Relaxed structures from a DFT study of the (10-19)[1-210] symmetric tilt grain boundary in hcp Ru

They can include metastable forms and reference structures, such as a clean host or a free molecule. Learned potentials proposed many of the starting structures, and made any amorphous part.

One form of the boundary (Ru148), relaxed in r2SCAN:
148
Lattice="2.7041 0 0 -1.3521 21.5031 0 0 0 34.774" pbc="T T T"
Ru 1.352 13.758 0.114
Ru 1.352 2.613 0.166
Ru 0 4.898 0.634
Ru 0 16.05 0.57
Ru 1.352 7.198 1.043
Ru 1.352 18.351 1.09
Ru 0 9.503 1.463
Ru 0 20.645 1.57
Ru 1.352 11.794 1.899
Ru 0 1.419 2.132
Ru 0 14.09 2.341
Ru 1.352 3.746 2.558
Ru 1.352 16.38 2.803
Ru 0 6.005 3.013
Ru 0 18.703 3.333
Ru 1.352 8.334 3.395
Ru 1.352 20.93 3.85
Ru 0 10.608 3.852
Ru 1.352 1.852 4.319
Ru 1.352 12.886 4.286
Ru 0 15.2 4.701
Ru 0 4.088 4.961
Ru 1.352 6.377 5.198
Ru 1.352 17.467 5.196
Ru 0 8.659 5.623
Ru 0 19.881 5.907
Ru 0 0.552 6.123
Ru 1.352 10.885 6.083
Ru 0 13.256 6.493
Ru 1.352 15.49 6.963
Ru 1.352 4.737 7.172
Ru 0 17.755 7.356
Ru 0 2.641 7.627
Ru 1.352 7.494 7.595
Ru 0 9.673 8.096
Ru 1.352 0.177 8.264
Ru 1.352 12.052 8.321
Ru 1.352 19.513 8.675
Ru 0 14.52 8.956
Ru 0 5.959 9.191
Ru 1.352 16.632 9.304
Ru 1.352 3.704 9.599
Ru 0 1.443 10.115
Ru 1.352 10.236 10.325
Ru 0 12.476 10.38
Ru 0 20.635 10.644
Ru 0 8.039 10.805
Ru 1.352 18.397 11.166
Ru 1.352 5.676 11.384
Ru 0 16.117 11.517
Ru 0 3.4 11.893
Ru 1.352 13.892 12.045
Ru 1.352 1.112 12.355
Ru 0 11.401 12.566
Ru 1.352 9.167 12.804
Ru 1.352 20.356 12.908
Ru 0 6.885 13.286
Ru 0 18.044 13.349
Ru 1.352 4.595 13.796
Ru 1.352 15.772 13.837
Ru 0 13.452 14.22
Ru 0 2.304 14.305
Ru 1.352 11.128 14.717
Ru 1.352 0.021 14.807
Ru 0 8.838 15.103
Ru 1.352 19.232 15.296
Ru 1.352 6.55 15.541
Ru 0 16.936 15.74
Ru 0 4.256 16.058
Ru 1.352 14.643 16.187
Ru 1.352 1.969 16.548
Ru 0 12.349 16.631
Ru 1.352 10.026 17.049
Ru 1.352 21.171 17.06
Ru 0 7.745 17.501
Ru 0 18.89 17.553
Ru 1.352 5.454 17.957
Ru 1.352 16.605 18.021
Ru 0 14.305 18.43
Ru 0 3.152 18.477
Ru 1.352 12 18.85
Ru 1.352 0.858 18.957
Ru 0 9.709 19.286
Ru 1.352 20.084 19.519
Ru 1.352 7.413 19.728
Ru 0 17.758 19.945
Ru 0 5.123 20.19
Ru 1.352 15.498 20.4
Ru 1.352 2.8 20.72
Ru 0 13.169 20.782
Ru 0 0.573 21.237
Ru 1.352 10.895 21.239
Ru 0 8.617 21.673
Ru 0 19.651 21.706
Ru 1.352 6.303 22.088
Ru 1.352 17.415 22.348
Ru 0 4.037 22.583
Ru 0 15.126 22.585
Ru 1.352 12.844 23.01
Ru 1.352 1.622 23.294
Ru 0 10.618 23.47
Ru 1.352 20.951 23.51
Ru 1.352 8.248 23.88
Ru 0 6.013 24.35
Ru 0 16.766 24.559
Ru 1.352 3.748 24.743
Ru 0 14.009 24.983
Ru 1.352 18.862 25.014
Ru 1.352 11.83 25.483
Ru 0 9.451 25.708
Ru 0 21.326 25.651
Ru 0 1.99 26.062
Ru 1.352 6.983 26.343
Ru 1.352 15.544 26.578
Ru 0 4.871 26.691
Ru 0 17.799 26.986
Ru 1.352 20.06 27.502
Ru 0 11.267 27.712
Ru 1.352 9.027 27.767
Ru 1.352 0.868 28.031
Ru 1.352 13.464 28.192
Ru 0 3.106 28.553
Ru 0 15.827 28.771
Ru 1.352 5.387 28.904
Ru 1.352 18.103 29.28
Ru 0 7.611 29.432
Ru 0 20.391 29.742
Ru 1.352 10.102 29.953
Ru 0 12.336 30.191
Ru 0 1.147 30.295
Ru 1.352 3.459 30.736
Ru 1.352 14.618 30.673
Ru 0 5.731 31.224
Ru 0 16.908 31.183
Ru 1.352 8.051 31.607
Ru 1.352 19.199 31.692
Ru 0 10.375 32.104
Ru 0 21.482 32.194
Ru 1.352 12.665 32.49
Ru 0 2.271 32.683
Ru 0 14.954 32.928
Ru 1.352 4.567 33.127
Ru 1.352 17.247 33.445
Ru 0 6.86 33.574
Ru 0 19.534 33.935
Ru 1.352 9.154 34.018
Ru 0 0.332 34.447
Ru 0 11.477 34.436

One form of the boundary (Ru146), relaxed in r2SCAN:
146
Lattice="2.7041 0 0 -1.3521 21.5031 0 0 0 34.286" pbc="T T T"
Ru 0.676 20.269 0.297
Ru 2.028 9.884 0.429
Ru 0.676 1.038 0.765
Ru 0.676 12.191 0.987
Ru 2.028 3.313 1.235
Ru -0.676 14.528 1.382
Ru 0.676 5.594 1.677
Ru 0.676 16.802 1.832
Ru 2.028 7.931 2.206
Ru -0.676 19.122 2.242
Ru 0.676 10.16 2.66
Ru 0.676 21.366 2.742
Ru 0.676 2.125 3.183
Ru -0.676 12.638 3.169
Ru 2.028 4.398 3.617
Ru 0.676 14.866 3.723
Ru 0.676 6.675 4.041
Ru -0.676 17.182 4.005
Ru 0.676 19.428 4.507
Ru 2.028 9.079 4.724
Ru 0.676 11.271 4.896
Ru 0.676 0.202 5.026
Ru 2.028 2.465 5.453
Ru 0.676 4.67 5.814
Ru -0.676 15.514 5.931
Ru 2.028 6.958 6.183
Ru 0.676 13.405 6.296
Ru -0.676 18.343 6.491
Ru 0.676 20.494 6.942
Ru -0.676 10.957 7.006
Ru 0.676 1.437 7.429
Ru 0.676 8.787 7.375
Ru 0.676 16.671 7.898
Ru 2.028 3.587 8.064
Ru 0.676 5.821 8.051
Ru -0.676 14.415 8.294
Ru 0.676 12.2 8.838
Ru -0.676 21.031 9.114
Ru 2.028 9.875 9.34
Ru 0.676 18.846 9.333
Ru 0.676 7.633 9.836
Ru -0.676 16.427 10.069
Ru 2.028 5.355 10.206
Ru 0.676 3.023 10.437
Ru 0.676 14.164 10.577
Ru 2.028 0.789 10.987
Ru -0.676 11.861 11.052
Ru -0.676 19.894 11.414
Ru 0.676 9.593 11.58
Ru 0.676 17.663 11.937
Ru 2.028 7.287 12.005
Ru 0.676 4.945 12.414
Ru -0.676 15.35 12.477
Ru 2.028 2.687 12.765
Ru 0.676 13.062 12.969
Ru 0.676 0.374 13.193
Ru -0.676 10.768 13.47
Ru 0.676 19.61 13.703
Ru 0.676 8.46 13.939
Ru -0.676 17.323 14.187
Ru 2.028 6.147 14.333
Ru 0.676 15.021 14.708
Ru 0.676 3.845 14.76
Ru 2.028 1.563 15.161
Ru -0.676 12.727 15.199
Ru -0.676 20.793 15.649
Ru 0.676 10.407 15.697
Ru 0.676 18.513 16.121
Ru 2.028 8.111 16.17
Ru 0.676 5.815 16.602
Ru -0.676 16.23 16.599
Ru 2.028 3.516 17.007
Ru 0.676 13.923 17.114
Ru 0.676 1.234 17.439
Ru -0.676 11.619 17.572
Ru 0.676 20.466 17.908
Ru 0.676 9.312 18.13
Ru -0.676 18.19 18.378
Ru 2.028 6.975 18.525
Ru 0.676 15.909 18.82
Ru 0.676 4.701 18.975
Ru -0.676 13.572 19.349
Ru 2.028 2.381 19.385
Ru 0.676 11.343 19.803
Ru 0.676 0.137 19.885
Ru 2.028 8.865 20.312
Ru 0.676 19.378 20.326
Ru -0.676 17.105 20.76
Ru 0.676 6.637 20.866
Ru 2.028 4.321 21.148
Ru 0.676 14.828 21.184
Ru 0.676 2.075 21.65
Ru -0.676 12.424 21.867
Ru 0.676 10.232 22.038
Ru 0.676 21.302 22.169
Ru -0.676 19.038 22.596
Ru 0.676 16.833 22.957
Ru 2.028 5.989 23.074
Ru -0.676 14.545 23.326
Ru 0.676 8.098 23.439
Ru 2.028 3.16 23.634
Ru 0.676 1.009 24.085
Ru 2.028 10.546 24.149
Ru 0.676 12.716 24.518
Ru 0.676 20.066 24.572
Ru 0.676 4.832 25.041
Ru 0.676 15.682 25.194
Ru -0.676 17.916 25.207
Ru 2.028 7.088 25.437
Ru 0.676 9.303 25.981
Ru 2.028 0.472 26.257
Ru 0.676 2.657 26.476
Ru -0.676 11.628 26.483
Ru 0.676 13.87 26.979
Ru 2.028 5.076 27.212
Ru -0.676 16.148 27.349
Ru 0.676 18.48 27.58
Ru 0.676 7.339 27.72
Ru -0.676 20.714 28.13
Ru 2.028 9.643 28.195
Ru 2.028 1.609 28.557
Ru 0.676 11.91 28.723
Ru 0.676 3.84 29.08
Ru -0.676 14.216 29.148
Ru 2.028 6.153 29.62
Ru 0.676 16.558 29.557
Ru -0.676 18.816 29.908
Ru 0.676 8.441 30.112
Ru 0.676 21.129 30.336
Ru 2.028 10.735 30.613
Ru 0.676 1.893 30.846
Ru 0.676 13.043 31.082
Ru 2.028 4.18 31.33
Ru -0.676 15.356 31.476
Ru 0.676 6.482 31.851
Ru 0.676 17.658 31.903
Ru 2.028 8.776 32.342
Ru -0.676 19.94 32.304
Ru 2.028 0.71 32.792
Ru 0.676 11.096 32.84
Ru 0.676 2.99 33.264
Ru -0.676 13.392 33.313
Ru 2.028 5.273 33.742
Ru 0.676 15.688 33.745
Ru -0.676 17.987 34.15
Ru 0.676 7.58 34.257

One form of the boundary (Ru152), relaxed in r2SCAN:
152
Lattice="2.7041 0 0 -1.3521 21.5031 0 0 0 35.7486" pbc="T T T"
Ru 2.028 1.35 0.166
Ru -0.676 12.475 0.297
Ru 0.676 3.64 0.665
Ru 0.676 14.774 0.745
Ru 2.028 5.926 1.171
Ru -0.676 17.078 1.177
Ru 0.676 8.218 1.642
Ru 0.676 19.377 1.631
Ru 0.676 0.168 2.099
Ru 2.028 10.511 2.106
Ru 0.676 12.816 2.519
Ru 2.028 2.443 2.604
Ru -0.676 15.12 2.967
Ru 0.676 4.75 3.09
Ru 0.676 17.428 3.397
Ru 2.028 7.016 3.614
Ru -0.676 19.729 3.89
Ru 0.676 9.328 4.044
Ru 2.028 0.485 4.356
Ru -0.676 11.641 4.487
Ru 0.676 2.802 4.824
Ru 0.676 13.929 4.901
Ru -0.676 16.262 5.315
Ru 2.028 5.047 5.378
Ru 0.676 7.377 5.849
Ru 0.676 18.535 5.793
Ru 2.028 9.706 6.26
Ru -0.676 20.876 6.318
Ru 2.028 1.585 6.687
Ru 0.676 11.944 6.723
Ru -0.676 14.353 7.117
Ru 0.676 3.91 7.333
Ru 0.676 16.609 7.558
Ru 2.028 6.05 7.793
Ru -0.676 18.945 7.965
Ru 0.676 8.554 8.205
Ru -0.676 10.762 8.762
Ru 0.676 1.638 8.858
Ru 0.676 13.163 8.94
Ru 0.676 20.934 9.077
Ru -0.676 15.712 9.576
Ru 0.676 5.037 9.905
Ru 0.676 17.836 9.866
Ru 2.028 7.26 10.018
Ru 2.028 2.849 10.7
Ru 0.676 11.45 10.958
Ru -0.676 13.681 10.99
Ru 0.676 0.415 11.127
Ru 2.028 9.342 11.542
Ru 0.676 19.688 11.645
Ru 0.676 6.976 12.142
Ru -0.676 17.35 12.092
Ru 2.028 4.733 12.466
Ru 0.676 15.139 12.625
Ru 0.676 2.401 12.885
Ru -0.676 12.671 13.212
Ru 2.028 0.138 13.407
Ru 0.676 10.455 13.501
Ru -0.676 19.323 13.86
Ru 2.028 8.183 13.996
Ru 0.676 5.856 14.433
Ru 0.676 17.038 14.388
Ru 2.028 3.585 14.85
Ru -0.676 14.723 14.832
Ru 0.676 1.296 15.333
Ru 0.676 12.411 15.369
Ru 2.028 10.129 15.792
Ru 0.676 20.506 15.795
Ru 0.676 7.823 16.216
Ru -0.676 18.209 16.281
Ru 2.028 5.537 16.677
Ru 0.676 15.909 16.763
Ru 0.676 3.24 17.112
Ru -0.676 13.629 17.283
Ru 2.028 0.945 17.578
Ru 0.676 11.315 17.722
Ru -0.676 20.153 18.041
Ru 2.028 9.028 18.171
Ru 0.676 17.863 18.539
Ru 0.676 6.729 18.619
Ru -0.676 15.577 19.046
Ru 2.028 4.425 19.051
Ru 0.676 2.126 19.505
Ru 0.676 13.285 19.516
Ru -0.676 10.992 19.98
Ru 0.676 21.335 19.973
Ru 0.676 8.687 20.393
Ru -0.676 19.06 20.478
Ru 2.028 6.383 20.842
Ru 0.676 16.753 20.964
Ru 0.676 4.075 21.271
Ru -0.676 14.487 21.488
Ru 2.028 1.774 21.764
Ru 0.676 12.176 21.918
Ru -0.676 21.018 22.231
Ru 2.028 9.862 22.361
Ru 0.676 18.702 22.698
Ru 0.676 7.574 22.775
Ru 2.028 5.241 23.19
Ru -0.676 16.456 23.252
Ru 0.676 2.968 23.667
Ru 0.676 14.126 23.723
Ru -0.676 11.797 24.134
Ru 2.028 0.627 24.192
Ru 0.676 9.559 24.597
Ru -0.676 19.918 24.561
Ru 2.028 7.15 24.991
Ru 0.676 17.593 25.207
Ru 0.676 4.894 25.433
Ru -0.676 15.453 25.667
Ru 2.028 2.558 25.84
Ru 0.676 12.949 26.079
Ru 2.028 10.741 26.636
Ru 0.676 19.865 26.733
Ru 0.676 8.34 26.815
Ru 0.676 0.569 26.952
Ru 2.028 5.791 27.451
Ru 0.676 3.667 27.74
Ru 0.676 16.466 27.78
Ru -0.676 14.243 27.892
Ru -0.676 18.654 28.575
Ru 0.676 10.053 28.832
Ru 2.028 7.822 28.864
Ru 0.676 21.088 29.001
Ru -0.676 12.161 29.417
Ru 0.676 1.815 29.519
Ru 2.028 4.153 29.966
Ru 0.676 14.527 30.016
Ru -0.676 16.77 30.34
Ru 0.676 6.364 30.5
Ru 0.676 19.102 30.759
Ru 2.028 8.832 31.086
Ru -0.676 21.365 31.282
Ru 0.676 11.048 31.375
Ru 2.028 2.18 31.734
Ru -0.676 13.321 31.871
Ru 0.676 4.465 32.263
Ru 0.676 15.647 32.308
Ru 2.028 6.78 32.706
Ru -0.676 17.918 32.724
Ru 0.676 9.092 33.244
Ru 0.676 20.207 33.207
Ru 0.676 0.997 33.669
Ru -0.676 11.374 33.666
Ru 0.676 13.68 34.09
Ru 2.028 3.294 34.156
Ru 0.676 5.594 34.637
Ru -0.676 15.966 34.551
Ru 0.676 18.263 34.986
Ru 2.028 7.874 35.157
Ru -0.676 20.558 35.453
Ru 0.676 10.189 35.596

One form of the boundary (Ru152), relaxed in r2SCAN:
152
Lattice="2.7041 0 0 -1.3521 21.5031 0 0 0 35.7486" pbc="T T T"
Ru 2.028 4.425 0.229
Ru -0.676 15.577 0.235
Ru 0.676 6.729 0.662
Ru 0.676 17.864 0.742
Ru 2.028 9.028 1.11
Ru -0.676 20.153 1.24
Ru 0.676 11.315 1.559
Ru 2.028 0.946 1.702
Ru -0.676 13.629 1.998
Ru 0.676 3.24 2.169
Ru 0.676 15.909 2.518
Ru 2.028 5.537 2.604
Ru -0.676 18.209 2.999
Ru 0.676 7.823 3.065
Ru 2.028 10.129 3.489
Ru 0.676 20.506 3.486
Ru 0.676 1.296 3.948
Ru 0.676 12.411 3.911
Ru 2.028 3.585 4.431
Ru -0.676 14.723 4.449
Ru 0.676 5.856 4.847
Ru 0.676 17.038 4.893
Ru 2.028 8.183 5.284
Ru -0.676 19.323 5.421
Ru 0.676 10.455 5.78
Ru 2.028 0.138 5.873
Ru -0.676 12.672 6.069
Ru 0.676 2.402 6.396
Ru 0.676 15.139 6.656
Ru 2.028 4.733 6.815
Ru 0.676 6.976 7.139
Ru -0.676 17.35 7.189
Ru 0.676 19.689 7.636
Ru 2.028 9.342 7.738
Ru 0.676 0.415 8.154
Ru 0.676 11.45 8.323
Ru -0.676 13.681 8.291
Ru 2.028 2.85 8.58
Ru 2.028 7.26 9.263
Ru 0.676 5.037 9.375
Ru 0.676 17.836 9.415
Ru -0.676 15.712 9.705
Ru 0.676 20.934 10.204
Ru 0.676 13.163 10.341
Ru 0.676 1.638 10.422
Ru -0.676 10.762 10.519
Ru 0.676 8.554 11.076
Ru -0.676 18.945 11.315
Ru 2.028 6.05 11.488
Ru 0.676 16.609 11.722
Ru 0.676 3.91 11.948
Ru -0.676 14.353 12.164
Ru 2.028 1.584 12.594
Ru 0.676 11.944 12.558
Ru 2.028 9.706 13.021
Ru -0.676 20.876 12.964
Ru 0.676 7.377 13.432
Ru 0.676 18.535 13.488
Ru 2.028 5.047 13.903
Ru -0.676 16.262 13.965
Ru 0.676 13.929 14.38
Ru 0.676 2.801 14.457
Ru -0.676 11.641 14.794
Ru 2.028 0.485 14.925
Ru 0.676 9.327 15.237
Ru -0.676 19.729 15.391
Ru 2.028 7.016 15.667
Ru 0.676 17.428 15.884
Ru 0.676 4.75 16.191
Ru -0.676 15.12 16.313
Ru 2.028 2.443 16.677
Ru 0.676 12.816 16.762
Ru 0.676 0.168 17.182
Ru 2.028 10.51 17.175
Ru 0.676 8.218 17.639
Ru 0.676 19.377 17.65
Ru 2.028 5.926 18.11
Ru -0.676 17.078 18.104
Ru 0.676 14.774 18.536
Ru 0.676 3.639 18.616
Ru -0.676 12.475 18.984
Ru 2.028 1.35 19.114
Ru 0.676 10.188 19.433
Ru -0.676 20.557 19.577
Ru 2.028 7.874 19.872
Ru 0.676 18.263 20.044
Ru 0.676 5.594 20.392
Ru -0.676 15.966 20.479
Ru 2.028 3.294 20.874
Ru 0.676 13.68 20.939
Ru 0.676 0.997 21.36
Ru -0.676 11.374 21.363
Ru 0.676 9.092 21.786
Ru 0.676 20.207 21.822
Ru 2.028 6.78 22.324
Ru -0.676 17.918 22.305
Ru 0.676 15.647 22.722
Ru 0.676 4.465 22.767
Ru -0.676 13.32 23.159
Ru 2.028 2.18 23.295
Ru 0.676 11.048 23.654
Ru -0.676 21.365 23.748
Ru 2.028 8.831 23.943
Ru 0.676 19.102 24.27
Ru 0.676 6.364 24.53
Ru -0.676 16.77 24.689
Ru 0.676 14.527 25.013
Ru 2.028 4.153 25.064
Ru 0.676 1.814 25.51
Ru -0.676 12.161 25.613
Ru 0.676 21.088 26.028
Ru 2.028 7.822 26.165
Ru 0.676 10.053 26.197
Ru -0.676 18.654 26.455
Ru -0.676 14.243 27.137
Ru 0.676 16.466 27.25
Ru 0.676 3.667 27.289
Ru 2.028 5.791 27.579
Ru 0.676 0.569 28.078
Ru 0.676 8.34 28.215
Ru 0.676 19.865 28.297
Ru 2.028 10.741 28.394
Ru 0.676 12.95 28.95
Ru 2.028 2.558 29.19
Ru -0.676 15.453 29.362
Ru 0.676 4.895 29.597
Ru 0.676 17.594 29.822
Ru 2.028 7.15 30.038
Ru 0.676 9.559 30.433
Ru -0.676 19.919 30.469
Ru 2.028 0.627 30.838
Ru -0.676 11.797 30.896
Ru 0.676 14.126 31.307
Ru 0.676 2.968 31.362
Ru 2.028 5.241 31.84
Ru -0.676 16.456 31.778
Ru 0.676 7.574 32.254
Ru 0.676 18.702 32.331
Ru 2.028 9.862 32.668
Ru -0.676 21.018 32.799
Ru 0.676 12.176 33.111
Ru 2.028 1.774 33.265
Ru -0.676 14.488 33.541
Ru 0.676 4.076 33.758
Ru 0.676 16.753 34.066
Ru 2.028 6.383 34.188
Ru 0.676 8.687 34.636
Ru -0.676 19.06 34.551
Ru -0.676 10.993 35.049
Ru 0.676 21.335 35.056
Ru 0.676 2.126 35.524
Ru 0.676 13.285 35.514

One form of the boundary (Ru152), relaxed in r2SCAN:
152
Lattice="2.7041 0 0 -1.3521 21.5031 0 0 0 35.7486" pbc="T T T"
Ru 2.028 5.926 0.261
Ru -0.676 17.078 0.267
Ru 0.676 8.218 0.732
Ru 0.676 19.377 0.721
Ru 0.676 0.168 1.189
Ru 2.028 10.511 1.196
Ru 0.676 12.816 1.609
Ru 2.028 2.443 1.694
Ru -0.676 15.12 2.057
Ru 0.676 4.75 2.18
Ru 0.676 17.428 2.487
Ru 2.028 7.016 2.704
Ru -0.676 19.729 2.98
Ru 0.676 9.327 3.134
Ru 2.028 0.485 3.446
Ru -0.676 11.641 3.577
Ru 0.676 2.801 3.914
Ru 0.676 13.929 3.991
Ru -0.676 16.262 4.406
Ru 2.028 5.047 4.468
Ru 0.676 7.377 4.939
Ru 0.676 18.535 4.883
Ru 2.028 9.706 5.35
Ru -0.676 20.876 5.407
Ru 2.028 1.584 5.777
Ru 0.676 11.944 5.813
Ru -0.676 14.353 6.207
Ru 0.676 3.91 6.423
Ru 0.676 16.609 6.648
Ru 2.028 6.05 6.883
Ru -0.676 18.945 7.055
Ru 0.676 8.554 7.295
Ru 0.676 1.638 7.948
Ru -0.676 10.762 7.852
Ru 0.676 13.163 8.03
Ru 0.676 20.934 8.167
Ru -0.676 15.712 8.666
Ru 0.676 5.037 8.996
Ru 0.676 17.836 8.956
Ru 2.028 7.26 9.108
Ru 2.028 2.849 9.79
Ru 0.676 11.45 10.048
Ru -0.676 13.681 10.08
Ru 0.676 0.415 10.217
Ru 2.028 9.342 10.632
Ru 0.676 19.689 10.735
Ru 0.676 6.976 11.232
Ru -0.676 17.35 11.182
Ru 2.028 4.733 11.556
Ru 0.676 15.139 11.715
Ru 0.676 2.401 11.975
Ru -0.676 12.672 12.302
Ru 2.028 0.138 12.497
Ru 0.676 10.455 12.591
Ru -0.676 19.323 12.95
Ru 2.028 8.183 13.086
Ru 0.676 5.856 13.523
Ru 0.676 17.038 13.478
Ru 2.028 3.585 13.94
Ru -0.676 14.723 13.922
Ru 0.676 1.296 14.423
Ru 0.676 12.411 14.459
Ru 2.028 10.129 14.882
Ru 0.676 20.506 14.885
Ru 0.676 7.823 15.306
Ru -0.676 18.209 15.371
Ru 2.028 5.537 15.767
Ru 0.676 15.909 15.853
Ru 0.676 3.24 16.202
Ru -0.676 13.629 16.373
Ru 2.028 0.946 16.668
Ru 0.676 11.315 16.812
Ru -0.676 20.153 17.131
Ru 2.028 9.028 17.261
Ru 0.676 17.864 17.629
Ru 0.676 6.729 17.709
Ru 2.028 4.425 18.141
Ru -0.676 15.577 18.136
Ru 0.676 2.126 18.595
Ru 0.676 13.285 18.606
Ru -0.676 10.993 19.07
Ru 0.676 21.335 19.063
Ru 0.676 8.687 19.483
Ru -0.676 19.06 19.568
Ru 2.028 6.383 19.932
Ru 0.676 16.753 20.054
Ru 0.676 4.075 20.361
Ru -0.676 14.487 20.578
Ru 2.028 1.774 20.854
Ru 0.676 12.176 21.008
Ru -0.676 21.018 21.321
Ru 2.028 9.862 21.451
Ru 0.676 18.702 21.788
Ru 0.676 7.574 21.865
Ru 2.028 5.241 22.28
Ru -0.676 16.456 22.342
Ru 0.676 2.968 22.757
Ru 0.676 14.126 22.813
Ru -0.676 11.797 23.224
Ru 2.028 0.627 23.282
Ru 0.676 9.559 23.687
Ru -0.676 19.919 23.651
Ru 2.028 7.15 24.081
Ru 0.676 17.594 24.297
Ru 0.676 4.895 24.523
Ru -0.676 15.453 24.757
Ru 2.028 2.558 24.93
Ru 0.676 12.949 25.169
Ru 2.028 10.741 25.726
Ru 0.676 19.865 25.823
Ru 0.676 8.34 25.905
Ru 0.676 0.569 26.042
Ru 2.028 5.791 26.541
Ru 0.676 3.667 26.83
Ru 0.676 16.466 26.87
Ru -0.676 14.243 26.982
Ru -0.676 18.654 27.665
Ru 0.676 10.053 27.922
Ru 2.028 7.822 27.954
Ru 0.676 21.088 28.091
Ru -0.676 12.161 28.507
Ru 0.676 1.815 28.609
Ru 2.028 4.153 29.056
Ru 0.676 14.527 29.106
Ru -0.676 16.77 29.43
Ru 0.676 6.364 29.59
Ru 0.676 19.102 29.849
Ru 2.028 8.832 30.176
Ru -0.676 21.365 30.372
Ru 0.676 11.048 30.465
Ru 2.028 2.18 30.824
Ru -0.676 13.32 30.961
Ru 0.676 4.465 31.353
Ru 0.676 15.647 31.398
Ru 2.028 6.78 31.796
Ru -0.676 17.918 31.814
Ru 0.676 9.092 32.334
Ru 0.676 20.207 32.297
Ru 0.676 0.997 32.759
Ru -0.676 11.374 32.756
Ru 2.028 3.294 33.246
Ru 0.676 13.68 33.18
Ru -0.676 15.966 33.641
Ru 0.676 5.594 33.727
Ru 0.676 18.263 34.076
Ru 2.028 7.874 34.247
Ru -0.676 20.558 34.543
Ru 0.676 10.188 34.686
Ru 2.028 1.35 35.005
Ru -0.676 12.475 35.135
Ru 0.676 3.639 35.504
Ru 0.676 14.774 35.583

The cleaved cell (Ru148), relaxed in r2SCAN with forces of up to 0.10 eV/Å left:
148
Lattice="2.7041 0 0 -1.3521 21.5031 0 0 0 47.774" pbc="T T F"
Ru 0 5.939 6.511
Ru 1.352 3.768 6.934
Ru 0 12.536 7.333
Ru 0 1.433 7.399
Ru 1.352 10.341 7.762
Ru 0 20.687 7.861
Ru 0 8.018 8.133
Ru 1.352 18.385 8.323
Ru 1.352 5.699 8.626
Ru 0 16.12 8.766
Ru 0 3.391 9.102
Ru 1.352 13.84 9.116
Ru 1.352 1.103 9.543
Ru 0 11.489 9.6
Ru 1.352 20.317 10.038
Ru 1.352 9.195 10.055
Ru 0 6.917 10.52
Ru 0 18.033 10.476
Ru 1.352 15.745 10.94
Ru 1.352 4.595 11.011
Ru 0 13.453 11.373
Ru 0 2.297 11.495
Ru 1.352 11.15 11.84
Ru 1.352 0.006 11.962
Ru 0 8.853 12.312
Ru 1.352 19.211 12.441
Ru 1.352 6.547 12.759
Ru 0 16.926 12.887
Ru 0 4.249 13.265
Ru 1.352 14.635 13.329
Ru 1.352 1.951 13.743
Ru 0 12.353 13.783
Ru 1.352 10.056 14.233
Ru 1.352 21.159 14.223
Ru 0 7.76 14.7
Ru 0 18.879 14.717
Ru 1.352 5.458 15.158
Ru 1.352 16.595 15.165
Ru 0 14.304 15.583
Ru 0 3.146 15.668
Ru 1.352 12.006 16.019
Ru 1.352 0.852 16.138
Ru 0 9.707 16.462
Ru 1.352 20.074 16.674
Ru 1.352 7.405 16.915
Ru 0 17.753 17.101
Ru 0 5.114 17.379
Ru 1.352 15.495 17.559
Ru 1.352 2.784 17.903
Ru 0 13.173 17.938
Ru 0 0.553 18.406
Ru 1.352 10.896 18.402
Ru 0 8.619 18.85
Ru 0 19.642 18.864
Ru 1.352 6.3 19.273
Ru 1.352 17.408 19.483
Ru 0 4.031 19.768
Ru 0 15.124 19.755
Ru 1.352 12.839 20.178
Ru 1.352 1.61 20.473
Ru 0 10.618 20.639
Ru 1.352 20.934 20.682
Ru 1.352 8.243 21.058
Ru 0 6.01 21.535
Ru 0 16.763 21.72
Ru 1.352 3.737 21.926
Ru 0 14.018 22.14
Ru 1.352 18.859 22.2
Ru 1.352 11.838 22.653
Ru 0 21.32 22.826
Ru 0 9.456 22.88
Ru 0 1.983 23.243
Ru 1.352 6.98 23.528
Ru 1.352 15.539 23.75
Ru 0 4.865 23.871
Ru 0 17.786 24.164
Ru 1.352 20.048 24.676
Ru 1.352 9.037 24.937
Ru 0 11.282 24.871
Ru 1.352 0.85 25.21
Ru 1.352 13.465 25.372
Ru 0 3.088 25.725
Ru 0 15.822 25.946
Ru 1.352 5.371 26.079
Ru 1.352 18.094 26.454
Ru 0 7.594 26.58
Ru 0 20.377 26.928
Ru 1.352 10.104 27.118
Ru 0 12.332 27.358
Ru 0 1.129 27.475
Ru 1.352 3.439 27.912
Ru 1.352 14.611 27.856
Ru 0 5.719 28.387
Ru 0 16.897 28.362
Ru 1.352 8.05 28.758
Ru 1.352 19.18 28.871
Ru 0 10.377 29.265
Ru 0 21.461 29.385
Ru 1.352 12.669 29.666
Ru 0 2.252 29.865
Ru 0 14.952 30.122
Ru 1.352 4.548 30.292
Ru 1.352 17.238 30.629
Ru 0 6.853 30.713
Ru 0 19.529 31.126
Ru 1.352 9.157 31.162
Ru 0 0.324 31.638
Ru 0 11.48 31.601
Ru 1.352 2.602 32.118
Ru 1.352 13.753 32.065
Ru 0 4.892 32.547
Ru 0 16.041 32.54
Ru 1.352 7.223 32.938
Ru 1.352 18.329 33.039
Ru 0 9.526 33.375
Ru 0 20.623 33.537
Ru 1.352 11.806 33.849
Ru 0 1.433 34.112
Ru 0 14.082 34.309
Ru 1.352 3.727 34.495
Ru 1.352 16.36 34.789
Ru 0 6.043 34.864
Ru 1.352 8.369 35.293
Ru 0 18.645 35.296
Ru 0 10.605 35.795
Ru 1.352 20.923 35.766
Ru 1.352 12.88 36.269
Ru 1.352 1.852 36.43
Ru 0 15.154 36.725
Ru 0 4.15 36.798
Ru 1.352 6.415 37.018
Ru 1.352 17.419 37.218
Ru 0 8.642 37.585
Ru 0 19.677 37.69
Ru 1.352 10.912 38.047
Ru 0 0.378 38.136
Ru 0 13.193 38.516
Ru 0 2.712 38.98
Ru 1.352 4.89 38.976
Ru 1.352 15.451 38.978
Ru 1.352 7.451 39.402
Ru 0 17.783 39.494
Ru 0 9.716 39.898
Ru 1.352 20.035 39.873
Ru 1.352 0.856 40.232
Ru 1.352 11.993 40.368
Ru 0 14.313 40.824
Ru 1.352 16.482 41.264
